Relaxed structures: amorphous W67N28P5

A learned potential made each cell by melting and quenching, and DFT then relaxed it at 0 K.

A cell of the glass, with its volume free (N29P5W69), relaxed in r2SCAN:
103
Lattice="11.2844 0 0 0 11.2844 0 0 0 11.2844" pbc="T T T"
W 10.52 0.711 0.171
W 0.548 2.987 0.241
W 2.212 5.038 0.34
W 10.232 5.011 0.354
N 0.945 10.987 0.501
W 8.104 1.938 0.661
N 6.962 6.084 0.718
W 9.182 9.197 0.839
W 0.294 7.237 0.871
N 3.694 8.116 0.863
W 2.232 9.569 1.172
W 3.061 2.742 1.319
N 8.684 3.964 1.329
W 4.989 5.295 1.298
W 6.87 10.796 1.291
W 4.1 0.252 1.664
W 7.05 7.807 1.741
W 5.67 2.822 1.793
W 1.173 0.773 2.306
W 2.783 6.908 2.344
W 10.094 2.73 2.438
W 9.528 0.106 2.55
W 0.693 4.914 2.536
N 1.263 8.481 2.52
W 4.737 9.061 2.46
W 7.546 5.148 2.601
N 9.96 9.366 2.791
W 9.526 7.201 2.906
N 7.614 11.066 3.078
W 3.349 4.373 3.33
W 7.5 1.871 3.581
W 5.197 6.5 3.664
W 0.374 9.966 3.713
N 3.749 7.969 3.788
W 0.603 7.167 3.943
P 3.515 10.709 3.927
W 4.204 1.726 3.975
W 1.25 2.778 3.988
N 8.704 5.737 4.002
P 6.542 8.397 4.25
N 9.077 3.02 4.287
W 6 10.824 4.298
W 8.674 9.42 4.409
W 5.817 3.941 4.54
W 10.242 4.716 4.599
W 10.315 1.379 4.832
W 1.838 0.581 5.205
P 8.086 0.314 5.495
P 4.079 5.269 5.514
W 2.975 7.403 5.489
N 0.956 8.5 5.515
W 1.448 4.933 5.557
N 9.252 8.874 6.129
W 6.164 1.66 6.235
W 3.186 2.864 6.209
W 8.279 3.164 6.225
N 4.023 8.939 6.329
W 10.997 10.202 6.29
W 4.244 10.955 6.451
N 11.243 0.802 6.781
W 0.229 2.816 7.029
P 10.567 5.099 7.008
W 0.777 7.043 7.026
W 2.109 9.382 7.109
W 5.607 4.23 7.305
W 9.048 0.868 7.575
N 7.533 4.311 7.668
W 3.154 5.721 7.768
W 1.907 0.74 7.866
N 5.254 6.203 7.851
W 4.745 8.18 8.069
W 9.357 8.762 8.079
N 0.043 9.047 8.116
N 8.091 10.347 8.082
W 6.253 11.094 8.285
W 4.362 1.82 8.406
N 3.712 3.838 8.352
N 8.975 6.983 8.554
N 1.641 6.592 8.83
N 2.962 8.808 8.776
W 7.197 2.55 8.926
W 8.808 5.041 8.983
W 1.889 3.154 9.1
W 0.317 5.13 9.286
N 6.448 8.082 9.303
N 10.104 0.409 9.424
N 1.634 10.858 9.42
W 9.959 2.586 9.548
W 3.836 10.492 9.481
W 5.622 6.249 9.853
N 9.11 9.18 10.149
W 11.26 9.741 10.136
W 8.228 11.171 10.102
W 4.539 3.639 10.331
W 2.955 7.52 10.271
N 5.95 10.575 10.271
W 7.958 7.254 10.371
N 3.92 5.652 10.71
W 2.295 0.954 10.789
N 1.296 8.484 10.846
W 5.596 1.249 10.898
W 7.34 4.278 11.015
W 5.339 8.751 10.96

A cell of the glass, with its volume free (N27P5W65), relaxed in r2SCAN:
97
Lattice="11.0012 0 0 0 11.0012 0 0 0 11.0012" pbc="T T T"
N 1.025 0.222 0.08
W 10.098 0.133 0.167
W 9.995 7.783 0.244
P 10.671 3.644 0.347
W 1.439 5.374 0.311
W 4.754 4.939 0.503
W 7.495 4.174 0.613
W 7.33 6.873 0.625
W 5.433 0.349 0.868
N 2.825 4.031 0.958
N 2.612 8.815 0.997
W 3.409 2.129 1.144
W 7.61 9.763 1.089
W 7.817 1.493 1.191
N 5.555 9.316 1.317
W 4.339 7.601 1.512
W 1.234 7.587 1.773
W 9.824 5.407 2.037
W 1.243 0.799 2.074
N 10.566 8.955 2.051
W 9.994 2.442 2.293
W 5.639 2.946 2.376
N 0.883 5.626 2.38
N 4.548 5.747 2.374
N 4.708 1.081 2.636
W 8.931 7.866 2.653
W 9.532 10.742 2.786
W 2.646 4.84 2.867
W 6.576 5.856 2.961
W 6.202 8.722 3.203
W 8.013 3.733 3.345
N 4.115 8.682 3.374
W 6.78 0.664 3.51
P 1.103 2.903 3.502
W 2.402 9.862 3.528
N 4.017 3.435 3.605
N 1.563 7.978 3.759
W 3.125 1.618 3.923
W 4.122 6.698 4.145
N 7.467 7.469 4.129
W 10.853 8.948 4.267
N 6.098 10.101 4.636
W 0.107 0.943 4.7
W 9.195 6.328 4.679
N 3.534 10.92 4.924
W 10.406 3.828 4.965
N 10.992 5.687 5.111
W 8.614 1.746 5.167
W 4.868 4.391 5.222
P 9.069 10.32 5.181
P 6.176 2.293 5.313
N 2.889 5.66 5.458
W 4.452 9.106 5.471
W 2.025 7.656 5.706
W 6.514 6.804 5.768
W 7.496 4.308 5.874
W 1.887 10.494 6.071
N 0.582 8.905 6.292
W 4.33 1.341 6.521
W 6.941 10.475 6.503
W 1.59 2.294 6.591
W 1.138 5.374 6.742
W 9.72 8.523 6.819
N 0.488 0.657 7.018
W 3.97 6.473 7.104
N 4.826 10.357 7.093
N 10.678 6.721 7.336
W 9.512 0.513 7.434
W 9.644 3.35 7.511
W 8.804 6.018 7.543
W 7.101 1.892 7.681
W 5.268 3.82 7.743
N 2.173 3.817 7.773
N 7.121 7.064 7.763
W 5.688 8.418 7.801
N 8.432 9.801 7.893
W 3.106 9.284 8.13
W 5.106 0.138 8.949
W 3.246 2.177 8.887
P 7.529 4.028 8.857
N 2.858 0.112 9.079
W 0.833 1.011 9.088
W 0.647 3.669 9.108
W 3.122 5.11 9.065
W 0.489 6.892 9.11
N 1.642 8.391 9.072
W 8.235 8.133 9.281
W 6.245 6.088 9.416
W 7.664 10.863 9.572
N 4.368 3.69 9.752
W 9.098 2.246 9.945
W 9.361 5.374 10.153
W 3.174 7.445 10.15
W 5.903 2.44 10.28
W 5.617 8.855 10.36
N 9.155 9.553 10.544
W 2.964 10.588 10.999

A cell of the glass, with its volume free (N29P5W69), relaxed in r2SCAN:
103
Lattice="11.1837 0 0 0 11.1837 0 0 0 11.1837" pbc="T T T"
W 1.682 6.991 0.001
W 3.748 4.448 0.077
W 10.585 10.737 0.083
N 6.58 6.874 0.315
W 8.885 4.154 0.535
W 4.949 0.115 1.041
W 0.394 1.903 1.026
W 6.273 8.589 1.299
W 3.553 8.849 1.272
W 8.925 1.289 1.427
W 3.025 2.168 1.409
W 5.784 2.814 1.437
P 3.65 6.422 1.539
W 10.396 6.637 1.468
N 7.089 4.372 1.624
W 1.278 4.457 1.588
W 0.778 9.003 1.584
W 7.624 6.268 2.012
W 9.145 9.057 2.018
W 2.535 11.002 2.643
W 7.203 11.012 2.603
W 3.984 4.444 2.849
N 2.336 3.436 2.958
N 11.138 5.268 2.978
W 10.726 0.194 3.087
W 1.681 6.638 3.084
W 10.411 3.147 3.192
W 4.958 9.973 3.413
W 4.652 7.224 3.547
N 1.044 9.873 3.525
W 4.85 1.711 3.655
W 6.707 4.166 3.788
W 7.326 8.257 3.878
W 8.132 1.827 4.04
W 1.688 1.87 3.98
N 7.666 6.167 4.045
W 10.655 8.549 4.046
W 9.674 6.174 4.068
N 8.728 3.818 4.182
N 4.979 5.354 4.389
W 2.757 8.808 4.6
N 1.916 5.628 4.851
P 6.306 0.262 4.957
N 0.348 3.17 4.953
W 8.895 10.383 5.001
N 3.185 2.224 5.443
W 10.452 1.51 5.527
W 0.812 10.573 5.537
W 3.558 0.116 5.552
W 4.719 3.628 5.607
W 6.385 6.384 5.719
W 0.882 7.09 5.908
W 5.68 9.229 5.925
W 1.907 3.992 6.043
N 6.664 4.139 6.003
W 3.497 6.297 5.985
N 9.659 6.062 6.089
W 8.554 4.24 6.187
W 8.721 7.964 6.347
N 3.776 9.288 6.348
N 9.141 0.267 6.794
N 6.84 8.006 6.985
N 2.063 11.141 7.047
N 0.763 5.244 7.162
P 10.81 9.106 7.218
N 5.042 6.008 7.263
W 7.15 11.089 7.31
N 2.482 7.123 7.452
W 2.051 9.098 7.505
W 3.394 2.215 7.584
W 8.885 2.075 7.657
N 1.448 2.441 7.828
W 6.33 2.749 7.83
P 4.983 0.574 8.041
W 10.991 3.543 8.005
W 10.363 6.245 8.033
W 4.372 4.529 8.523
W 6.484 6.678 8.481
W 0.844 0.548 8.598
N 8.486 6.663 8.667
W 9.392 10.534 8.701
W 2.024 5.543 8.788
N 6.477 4.523 8.91
W 8.478 4.602 9.125
N 7.225 10.506 9.244
N 5.637 8.172 9.299
N 0.441 6.869 9.526
W 0.41 8.992 9.675
W 1.873 2.833 9.868
P 2.803 8.957 9.918
W 5.172 10.046 9.877
W 7.01 1.286 10.012
W 4.478 1.932 10.134
W 10.025 2.1 10.054
N 9.445 9.023 10.116
W 10.9 5.037 10.45
W 4.436 7.165 10.51
N 1.75 4.826 10.746
W 8.535 7.206 10.75
W 6.288 5.01 10.873
W 2.186 11.14 10.876
N 8.193 2.369 11.103
W 7.872 10.069 11.128

A cell of the glass, with its volume free (N27P5W65), relaxed in r2SCAN:
97
Lattice="11.1373 0 0 0 11.1373 0 0 0 11.1373" pbc="T T T"
W 3.132 5.064 0.057
W 8.038 10.451 0.101
N 0.878 0.843 0.227
W 2.389 2.264 0.537
W 0.091 4.065 0.756
W 2.79 8.163 0.985
W 9.983 1.65 1.1
N 8.031 4.611 1.128
W 7.417 8.275 1.377
W 9.68 6.106 1.503
N 2.096 9.998 1.545
N 1.984 3.996 1.594
P 9.881 10.112 1.636
W 3.854 11.12 1.758
P 4.516 2.413 1.867
N 8.181 1.749 2.015
P 4.133 6.395 2.119
W 0.146 8.126 2.099
W 0.864 0.332 2.242
W 1.721 5.902 2.214
W 5.052 8.782 2.346
W 8.951 3.67 2.616
N 5.632 10.775 3.029
W 0.906 2.849 3.077
W 6.646 1.429 3.179
N 8.876 5.667 3.383
N 7.015 8.494 3.413
W 9.463 1.119 3.646
W 2.321 9.364 3.583
P 2.654 1.012 3.862
W 10.88 5.453 3.949
W 8.819 7.683 3.985
W 10.441 9.802 3.998
W 4.17 2.962 4.292
N 1.684 5.951 4.251
N 4.259 8.663 4.289
W 7.5 10.348 4.366
N 6.077 2.858 4.563
N 3.889 4.763 4.699
W 3.474 6.748 4.661
W 4.527 10.684 4.731
W 0.599 0.799 5.246
W 10.588 3.126 5.219
W 7.921 2.712 5.273
W 0.758 7.492 5.307
W 6.048 8.112 5.301
W 8.654 5.123 5.357
N 7.309 6.639 5.435
W 2.083 4.38 5.534
P 1.26 9.79 5.777
W 5.72 1.399 6.115
W 3.07 1.502 6.284
N 4.56 7.189 6.353
W 9.965 9.461 6.484
W 9.517 0.977 6.886
W 10.945 5.528 6.906
N 10.499 7.546 6.891
W 2.843 8.362 6.86
W 7.001 10.112 6.928
W 8.352 7.371 7.013
N 7.733 2.31 7.182
W 0.824 2.609 7.385
N 1.614 4.59 7.472
N 8.83 5.441 7.495
W 9.35 3.433 7.848
W 4.35 10.463 7.84
N 5.975 0.595 7.887
N 8.482 9.213 7.949
W 1.113 10.783 7.974
N 3.018 0.888 8.237
W 5.161 7.632 8.184
N 4.347 4.452 8.252
W 0.469 8.005 8.543
W 2.92 5.746 8.695
N 5.886 9.4 8.715
W 7.658 1.294 8.905
W 3.29 2.833 9.233
W 9.646 10.406 9.159
W 0.664 4.439 9.374
W 9.527 5.822 9.418
N 6.214 6.453 9.411
W 7.483 8.235 9.473
W 2.883 8.513 9.472
W 0.015 1.61 9.689
W 5.454 4.486 9.814
W 2.93 0.11 10.085
N 6.757 2.938 10.297
N 9.207 1.082 10.353
N 6.52 0.333 10.545
W 8.707 3.416 10.452
W 5.197 9.911 10.681
W 5.209 1.808 10.831
W 0.886 6.733 10.812
W 0.805 9.873 10.834
W 9.745 8.228 10.905
W 7.481 6.027 11.082
W 5.034 7.069 11.072

A cell of the glass, with its volume free (N29P5W69), relaxed in r2SCAN:
103
Lattice="11.2425 0 0 0 11.2425 0 0 0 11.2425" pbc="T T T"
W 4.258 8.242 0.003
W 2.299 6.194 0.092
W 6.116 3.49 0.29
W 8.987 0 0.643
W 2.295 10.376 0.703
W 8.017 5.912 0.754
W 3.991 1.463 0.92
W 8.664 2.822 1.025
N 10.169 6.72 1.037
W 2.311 3.583 1.052
W 10.876 4.827 1.095
W 0.277 1.655 1.172
N 7.832 7.971 1.164
W 0.862 8.079 1.208
N 5.491 0.137 1.405
W 4.793 5.564 1.393
N 10.296 3.189 2.188
N 8.243 1.223 2.325
N 9.095 9.897 2.301
W 6.346 1.784 2.367
W 6.288 7.449 2.445
W 3.516 8.068 2.438
W 11.113 10.225 2.368
W 9.371 7.822 2.594
W 2.224 5.706 2.69
W 6.677 4.498 2.907
N 7.882 6.253 3.001
N 5.32 9.025 2.968
W 2.36 1.039 3.109
W 3.81 3.403 3.14
W 4.628 10.856 3.073
P 2.201 9.894 3.283
W 0.636 3.446 3.414
P 0.017 1.06 3.656
W 9.051 0.118 3.797
W 8.906 3.186 3.822
N 5.666 2.907 3.924
W 0.857 7.86 3.901
N 0.848 5.584 4.043
N 10.191 7.054 4.301
W 4.596 5.657 4.629
N 8.413 9.881 4.903
W 4.891 1.381 5.042
W 7.072 6.45 4.99
P 3.116 7.546 4.954
W 5.226 8.702 5.002
N 3.414 3.978 5.103
W 10.464 5.087 5.105
N 8.419 4.784 5.162
N 5.095 10.653 5.166
W 10.037 8.813 5.301
W 0.734 10.708 5.317
P 7.918 1.686 5.466
N 0.731 3.535 5.648
W 2.364 2.098 5.687
W 10.464 2.051 5.654
W 6.644 3.747 5.711
W 2.015 5.34 5.85
W 8.975 11.007 6.571
P 8.608 7.464 6.674
W 1.654 8.307 6.707
N 2.049 0.5 6.804
W 4.182 3.853 6.996
W 4.393 6.846 7.064
W 8.418 5.12 7.209
W 6.225 0.981 7.3
W 10.922 6.612 7.374
W 6.704 8.585 7.362
N 7.169 10.462 7.563
W 10.902 3.835 7.689
W 8.647 2.219 7.808
W 0.112 0.651 7.888
W 10.483 9.193 7.991
N 3.026 7.685 8.2
N 5.061 5.347 8.271
N 1.077 9.865 8.287
N 4.703 0.123 8.378
W 1.968 5.836 8.38
W 6.401 3.774 8.511
W 2.768 10.953 8.601
N 9.81 5.508 8.734
N 0.678 2.445 8.847
W 8.503 7.245 9.116
N 6.458 7.856 9.195
W 8.686 10.737 9.158
W 4.6 1.929 9.371
W 1.766 8.375 9.611
W 8.674 4.288 9.921
W 3.853 4.572 9.853
W 10.13 1.982 10.01
W 6.221 5.991 10.033
W 7.259 1.586 10.142
W 11.036 6.615 10.129
W 1.829 1.466 10.174
W 0.803 4.057 10.204
N 3.34 9.679 10.22
N 3.279 2.79 10.641
W 11.222 10.622 10.624
N 7.083 10.824 10.644
W 4.967 10.886 10.603
N 4.327 6.342 10.767
W 6.952 8.847 10.872
W 9.696 8.575 11.172
